Relaxed structures from a DFT study of an N dangling bond (backed by three Ga) near the interface of SiO2 on the polar faces of GaN

They can include metastable forms and reference structures, such as a clean host or a free molecule. Learned potentials proposed many of the starting structures, and made any amorphous part.

A reaction's end (Ga79H7N75O73Si33, net moment 1 μB), relaxed in HSE06:
267
Lattice="11.4786 0 0 -0.4415 11.4701 0 0.483 -0.349 25.1699" pbc="T T T"
N 8.452 7.221 0.505
N 2.329 8.841 0.464
N 4.582 11.119 0.629
N 9.385 4.201 0.701
N 3.237 5.731 0.73
N 0.132 6.482 0.711
N 5.41 8.012 0.711
N 6.249 4.883 0.756
N 1.888 0.459 0.852
N 10.312 1.21 0.912
N 7.196 1.936 0.913
N 1.012 3.467 0.858
N 7.706 10.364 0.863
N 4.109 2.721 0.97
N 10.719 9.561 1.061
Ga 10.244 7.713 1.247
Ga 4.083 9.351 1.249
Ga 8.011 5.444 1.264
Ga 1.892 7.063 1.278
Ga 7.197 8.555 1.337
Ga 1.064 10.091 1.315
Ga 6.745 0.126 1.399
Ga 3.712 0.888 1.365
Ga 8.975 2.451 1.443
Ga 2.766 3.996 1.443
Ga 11.128 4.742 1.37
Ga 5.004 6.205 1.389
Ga 0.566 1.702 1.504
Ga 5.875 3.191 1.535
Ga 9.431 10.922 1.496
N 4.094 9.321 3.24
N 3.674 0.896 3.342
N 11.147 4.727 3.323
N 8.056 5.502 3.256
N 4.986 6.26 3.325
N 1.899 7.047 3.257
N 10.248 7.765 3.253
N 7.188 8.541 3.288
N 1.032 10.074 3.293
N 6.745 0.127 3.357
N 0.581 1.68 3.423
N 8.949 2.448 3.393
N 5.864 3.196 3.446
N 2.766 3.981 3.375
N 9.407 10.859 3.428
Ga 0.121 6.524 3.911
Ga 8.503 7.264 3.943
Ga 5.415 8.052 3.934
Ga 2.349 8.816 3.941
Ga 10.739 9.545 3.933
Ga 1.909 0.381 3.974
Ga 10.285 1.18 4.029
Ga 7.188 1.906 4.014
Ga 4.081 2.683 4.009
Ga 0.999 3.476 3.999
Ga 9.373 4.249 3.965
Ga 6.315 5.001 3.986
Ga 3.216 5.772 3.955
Ga 7.629 10.321 3.978
Ga 4.539 11.085 3.971
N 1.891 0.382 5.925
N 7.172 1.917 5.949
N 0.994 3.463 5.929
N 9.368 4.248 5.915
N 6.303 5.003 5.931
N 3.226 5.763 5.899
N 0.126 6.522 5.881
N 8.502 7.277 5.904
N 5.423 8.05 5.903
N 2.349 8.827 5.9
N 10.744 9.557 5.893
N 7.631 10.323 5.931
N 4.542 11.091 5.932
N 10.284 1.166 5.974
N 4.074 2.694 5.957
Ga 8.936 2.455 6.537
Ga 11.145 4.732 6.531
Ga 1.904 7.037 6.508
Ga 10.268 7.793 6.533
Ga 9.413 10.819 6.541
Ga 6.753 0.13 6.57
Ga 3.648 0.893 6.559
Ga 0.592 1.673 6.567
Ga 5.856 3.218 6.556
Ga 2.747 3.995 6.557
Ga 8.051 5.51 6.593
Ga 4.982 6.271 6.574
Ga 7.186 8.547 6.573
Ga 4.11 9.311 6.577
Ga 1.01 10.08 6.572
N 1.925 7.043 8.434
N 6.762 0.136 8.525
N 3.64 0.898 8.508
N 0.604 1.666 8.522
N 8.918 2.452 8.463
N 5.841 3.227 8.502
N 2.714 4.008 8.496
N 11.138 4.712 8.473
N 4.986 6.269 8.536
N 10.259 7.796 8.488
N 7.195 8.554 8.536
N 1.012 10.089 8.548
N 9.432 10.807 8.492
N 8.029 5.507 8.555
N 4.124 9.312 8.551
Ga 10.265 1.17 9.009
Ga 0.155 6.518 8.996
Ga 7.161 1.946 9.127
Ga 4.046 2.726 9.059
Ga 9.369 4.219 9.125
Ga 2.329 8.793 9.139
Ga 4.543 11.13 9.123
Ga 1.903 0.392 9.224
Ga 0.972 3.457 9.183
Ga 6.261 4.982 9.238
Ga 3.211 5.77 9.175
Ga 8.509 7.282 9.195
Ga 5.459 8.023 9.204
Ga 10.745 9.541 9.203
Ga 7.672 10.339 9.163
N 10.229 1.183 10.884
N 3.982 2.758 10.941
N 0.217 6.52 10.86
N 7.12 1.956 11.073
N 9.352 4.205 11.061
N 3.222 5.765 11.097
N 2.369 8.801 11.088
N 7.738 10.368 11.109
N 4.53 11.15 11.105
N 0.892 3.428 11.203
N 6.212 4.955 11.249
N 8.505 7.27 11.172
N 5.48 8.051 11.221
N 10.787 9.485 11.243
N 1.925 0.405 11.279
Ga 4.124 9.339 11.463
Ga 11.098 4.843 11.596
Ga 6.796 0.16 11.69
Ga 3.742 1.048 11.726
Ga 0.43 1.572 11.692
Ga 8.918 2.415 11.653
Ga 5.714 3.119 11.717
Ga 10.344 7.595 11.661
Ga 9.536 10.908 11.668
Ga 2.711 3.997 11.782
Ga 8.015 5.449 11.763
Ga 1.888 6.999 11.775
Ga 7.266 8.621 11.879
Ga 1.091 10.034 11.918
Ga 4.908 6.267 11.953
O 10.622 6.044 13.046
O 10.959 0.337 13.17
O 4.867 2.062 13.2
H 2.718 3.928 13.312
H 1.664 6.939 13.288
O 6.647 -0.145 13.432
O 8.948 2 13.416
O 8.184 5.303 13.552
O 7.393 8.957 13.669
O 1.47 9.776 13.664
O 4.779 6.385 13.777
Si 9.826 0.936 14.238
Si 9.601 5.58 14.235
Si 7.072 10.375 14.389
O 8.5 11.131 14.726
Si 4.946 2.434 14.804
O 6.049 3.64 14.872
O 3.144 8.075 14.912
Si 2.378 9.495 14.948
O 10.143 4.258 14.96
O 3.546 10.633 14.964
Si 3.916 6.671 15.111
O 3.502 2.922 15.337
O 2.805 5.485 15.309
O 9.611 6.83 15.263
O 10.582 1.686 15.452
O 5.416 1.204 15.725
O 0.975 3.5 15.681
O 6.106 10.259 15.699
Si 10.888 3.207 15.928
Si 2.481 4.029 15.929
O 7.36 5.843 16.021
Si 4.738 11.087 15.968
Si 6.769 4.317 16.158
O 1.529 9.57 16.307
Si 8.511 6.942 16.428
O 4.773 6.777 16.523
O 7.897 3.302 16.698
O 8.189 8.518 16.661
O 10.5 9.861 16.858
O 5.616 4.443 17.294
O 10.342 3.348 17.462
O 2.601 4.135 17.514
Si 0.491 9.584 17.514
Si 9.022 9.645 17.491
O 4.243 10.821 17.482
O 8.113 10.969 17.679
Si 5.261 5.934 17.841
O 9.108 6.455 17.848
Si 8.813 3.204 18.038
O 0.529 8.16 18.306
O 0.902 10.784 18.539
O 6.594 6.429 18.666
O 8.57 1.82 18.811
Si 2.743 4.872 18.923
O 4.059 5.823 18.907
Si 4.885 -0.173 19.014
Si 8.015 0.317 18.984
Si 8.123 5.965 19.041
O 9.379 9.202 19.012
O 6.428 0.271 19.144
O 8.348 4.359 19.083
O 1.461 5.806 19.235
O 4.002 1.161 19.285
Si 0.985 7.306 19.609
O 2.915 3.655 19.95
O 4.031 10.047 19.982
Si 1.199 -0.139 20.063
O 1.642 1.405 20.262
Si 3.124 2.097 20.283
O 2.253 8.063 20.259
O 8.162 11.094 20.331
O 8.583 6.63 20.426
Si 9.433 10.107 20.36
O 10.706 11.087 20.5
O 11.213 7.145 20.65
Si 2.884 9.39 20.935
O 1.704 10.488 21.058
Si 9.742 7.365 21.28
O 9.456 8.95 21.471
O 3.933 2.184 21.677
O 5.368 0.052 22.329
O 3.307 8.973 22.448
Si 4.814 1.47 22.805
O 9.597 6.745 22.791
O 1.365 7.497 23.433
O 4.979 4.548 23.474
O 11.054 4.615 23.53
O 5.702 8.964 23.458
O 9.804 2.249 23.614
O 5.995 2.254 23.596
O 8.363 4.407 23.642
O 2.372 4.907 23.612
O 1.127 1.118 23.723
O 6.96 6.575 23.673
O 4.24 6.929 23.833
Si 2.401 8.649 23.776
O 8.276 8.66 23.832
Ga 5.564 10.707 23.796
O 9.845 10.701 23.841
O 7.739 -0.226 23.855
O 3.698 0.986 23.947
Ga 0.836 5.826 23.933
Si 8.51 7.079 23.935
H 11.087 8.324 23.944
O 1.687 10.124 23.913
Si 9.797 3.783 24.046
Ga 6.614 4.001 23.972
H 10.726 8.969 24.039
Ga 10.859 0.907 24.109
Si 3.8 5.37 24.104
Si 5.721 7.557 24.115
Si 2.318 0.22 24.259
Si 8.401 10.189 24.266
H 1.522 3.07 25.007
H 7.648 1.543 25.059
H 4.685 2.384 25.126

A reaction's end (Ga79H7N75O73Si33, net moment 1 μB), relaxed in HSE06:
267
Lattice="11.4786 0 0 -0.4415 11.4701 0 0.483 -0.349 25.1699" pbc="T T T"
N 8.468 7.216 0.517
N 2.331 8.853 0.468
N 4.599 11.128 0.63
N 9.391 4.196 0.713
N 3.236 5.739 0.733
N 0.132 6.486 0.738
N 5.42 8.02 0.71
N 6.257 4.89 0.757
N 10.723 9.573 0.832
N 1.899 0.471 0.864
N 10.321 1.201 0.919
N 7.204 1.937 0.914
N 1.018 3.476 0.864
N 7.724 10.366 0.868
N 4.12 2.73 0.983
Ga 4.088 9.36 1.245
Ga 8.022 5.445 1.273
Ga 1.895 7.071 1.283
Ga 10.265 7.745 1.262
Ga 7.208 8.557 1.338
Ga 1.045 10.095 1.322
Ga 6.763 0.127 1.405
Ga 3.725 0.894 1.376
Ga 8.984 2.444 1.448
Ga 2.772 4.003 1.45
Ga 11.132 4.747 1.38
Ga 5.008 6.21 1.387
Ga 0.572 1.711 1.51
Ga 5.887 3.197 1.538
Ga 9.465 10.898 1.5
N 4.1 9.326 3.239
N 3.683 0.898 3.349
N 11.152 4.73 3.333
N 8.065 5.504 3.263
N 4.992 6.264 3.325
N 1.905 7.054 3.262
N 10.257 7.783 3.25
N 7.196 8.543 3.289
N 1.028 10.077 3.287
N 6.757 0.13 3.361
N 0.588 1.685 3.429
N 8.957 2.446 3.398
N 5.873 3.2 3.449
N 2.771 3.985 3.381
N 9.424 10.853 3.423
Ga 0.126 6.53 3.911
Ga 8.513 7.268 3.943
Ga 5.421 8.056 3.933
Ga 2.354 8.823 3.939
Ga 1.915 0.382 3.973
Ga 10.293 1.177 4.03
Ga 7.196 1.909 4.019
Ga 4.088 2.688 4.012
Ga 1.004 3.48 4.006
Ga 9.379 4.249 3.971
Ga 6.322 5.005 3.988
Ga 3.221 5.778 3.958
Ga 10.749 9.548 3.951
Ga 7.642 10.322 3.977
Ga 4.549 11.087 3.974
N 1.897 0.384 5.925
N 1 3.466 5.935
N 9.374 4.249 5.92
N 6.308 5.007 5.933
N 3.232 5.767 5.902
N 0.13 6.526 5.882
N 8.509 7.28 5.905
N 5.429 8.053 5.903
N 2.354 8.832 5.9
N 10.751 9.56 5.904
N 7.639 10.326 5.931
N 4.549 11.093 5.935
N 10.289 1.167 5.975
N 7.178 1.92 5.953
N 4.08 2.697 5.96
Ga 8.943 2.456 6.541
Ga 11.15 4.735 6.534
Ga 1.909 7.041 6.508
Ga 10.274 7.794 6.539
Ga 9.418 10.822 6.547
Ga 6.76 0.132 6.571
Ga 3.654 0.896 6.559
Ga 0.598 1.675 6.569
Ga 5.861 3.221 6.559
Ga 2.753 3.998 6.56
Ga 8.056 5.513 6.595
Ga 4.987 6.275 6.576
Ga 7.192 8.55 6.572
Ga 4.115 9.313 6.578
Ga 1.018 10.083 6.577
N 1.929 7.045 8.435
N 6.766 0.138 8.526
N 3.644 0.901 8.509
N 0.609 1.668 8.525
N 8.923 2.454 8.467
N 5.846 3.229 8.505
N 2.719 4.011 8.499
N 11.141 4.715 8.476
N 4.99 6.272 8.537
N 10.264 7.798 8.492
N 7.199 8.556 8.536
N 9.436 10.809 8.496
N 8.033 5.509 8.558
N 4.128 9.314 8.552
N 1.017 10.091 8.553
Ga 10.27 1.172 9.012
Ga 0.159 6.52 9
Ga 7.165 1.948 9.129
Ga 4.051 2.728 9.06
Ga 9.373 4.221 9.129
Ga 2.334 8.795 9.142
Ga 4.547 11.132 9.123
Ga 1.908 0.395 9.227
Ga 0.977 3.46 9.185
Ga 6.265 4.984 9.24
Ga 3.215 5.772 9.176
Ga 8.513 7.284 9.197
Ga 5.463 8.025 9.205
Ga 10.749 9.543 9.206
Ga 7.675 10.34 9.165
N 10.233 1.185 10.888
N 3.985 2.759 10.942
N 0.22 6.521 10.864
N 7.122 1.957 11.076
N 9.354 4.206 11.066
N 3.225 5.767 11.099
N 2.373 8.802 11.09
N 7.741 10.369 11.111
N 4.533 11.151 11.104
N 0.895 3.431 11.206
N 8.507 7.272 11.173
N 5.483 8.052 11.222
N 10.79 9.486 11.244
N 1.928 0.407 11.283
N 6.213 4.956 11.252
Ga 4.128 9.341 11.465
Ga 11.101 4.845 11.6
Ga 6.798 0.16 11.691
Ga 3.746 1.048 11.73
Ga 0.434 1.575 11.693
Ga 8.92 2.415 11.657
Ga 5.716 3.119 11.718
Ga 10.346 7.597 11.663
Ga 9.538 10.909 11.67
Ga 2.714 3.999 11.783
Ga 8.017 5.451 11.765
Ga 1.891 7.001 11.778
Ga 7.268 8.621 11.879
Ga 1.093 10.034 11.917
Ga 4.91 6.269 11.956
O 10.619 6.05 13.049
O 10.955 0.33 13.173
O 4.864 2.053 13.2
H 2.726 3.929 13.312
H 1.667 6.936 13.29
O 6.642 -0.153 13.431
O 8.941 1.989 13.417
O 8.179 5.31 13.554
O 7.391 8.95 13.669
O 1.462 9.768 13.664
O 4.775 6.39 13.78
Si 9.82 0.927 14.239
Si 9.599 5.579 14.236
Si 7.066 10.367 14.389
O 8.494 11.123 14.729
Si 4.939 2.425 14.804
O 6.035 3.638 14.869
O 10.142 4.245 14.941
O 3.132 8.069 14.922
Si 2.371 9.493 14.947
O 3.541 10.628 14.956
Si 3.909 6.668 15.114
O 3.494 2.911 15.337
O 2.802 5.476 15.304
O 9.613 6.812 15.282
O 10.575 1.677 15.454
O 5.409 1.197 15.727
O 0.969 3.492 15.67
O 6.098 10.25 15.696
Si 10.882 3.201 15.918
Si 2.474 4.021 15.924
O 7.347 5.842 16.025
Si 4.73 11.078 15.966
Si 6.756 4.316 16.154
O 1.522 9.581 16.305
Si 8.502 6.935 16.434
O 4.761 6.769 16.53
O 8.179 8.513 16.649
O 7.89 3.301 16.68
O 10.488 9.863 16.833
O 5.607 4.435 17.294
O 10.333 3.352 17.451
O 2.584 4.129 17.508
Si 0.473 9.582 17.501
Si 9.011 9.647 17.468
O 4.232 10.803 17.478
O 8.095 10.965 17.659
Si 5.245 5.923 17.847
O 9.086 6.46 17.864
Si 8.804 3.201 18.021
O 0.509 8.148 18.276
O 0.872 10.774 18.539
O 6.575 6.416 18.68
O 8.559 1.815 18.787
Si 2.722 4.86 18.921
O 4.04 5.809 18.91
Si 4.874 -0.194 19.011
Si 7.999 0.316 18.962
O 9.377 9.207 18.988
O 6.413 0.268 19.133
O 8.33 4.346 19.072
Si 8.105 5.951 19.051
O 1.438 5.796 19.231
O 3.976 1.13 19.284
Si 0.96 7.301 19.586
O 2.894 3.637 19.942
O 4.042 10.019 19.985
Si 1.187 -0.153 20.066
O 2.229 8.061 20.229
O 1.622 1.395 20.267
Si 3.11 2.08 20.28
Si 9.408 10.099 20.343
O 8.155 11.105 20.308
O 8.57 6.582 20.451
O 10.703 11.047 20.522
O 11.184 7.161 20.626
Si 2.879 9.368 20.925
O 1.73 10.497 21.042
Si 9.72 7.359 21.28
O 9.346 8.929 21.44
O 3.944 2.178 21.659
O 5.343 0.045 22.361
O 3.268 8.903 22.436
H 11.439 9.293 22.456
Si 4.825 1.489 22.806
O 9.636 6.768 22.811
O 5.718 8.97 23.449
O 4.955 4.522 23.501
O 9.809 2.245 23.627
O 6.036 2.262 23.562
O 11.063 4.617 23.552
O 2.354 5.007 23.588
O 1.211 7.613 23.55
O 1.131 1.145 23.74
O 8.377 4.423 23.653
O 6.972 6.576 23.671
O 7.784 -0.239 23.837
O 4.263 6.933 23.836
Si 2.371 8.675 23.79
Ga 5.599 10.713 23.805
Si 8.527 7.06 23.948
O 8.313 8.645 23.856
O 1.754 10.188 23.898
O 9.899 10.662 23.855
O 3.704 1.07 23.966
Ga 6.617 4.012 23.972
Ga 0.8 5.879 23.953
Ga 10.864 0.897 24.116
Si 9.806 3.781 24.059
Si 3.794 5.388 24.109
Si 5.737 7.566 24.114
Si 2.342 0.274 24.275
Si 8.438 10.176 24.271
H 1.516 3.077 25.012
H 11.149 9.342 24.987
H 7.658 1.549 25.06
H 4.677 2.391 25.138
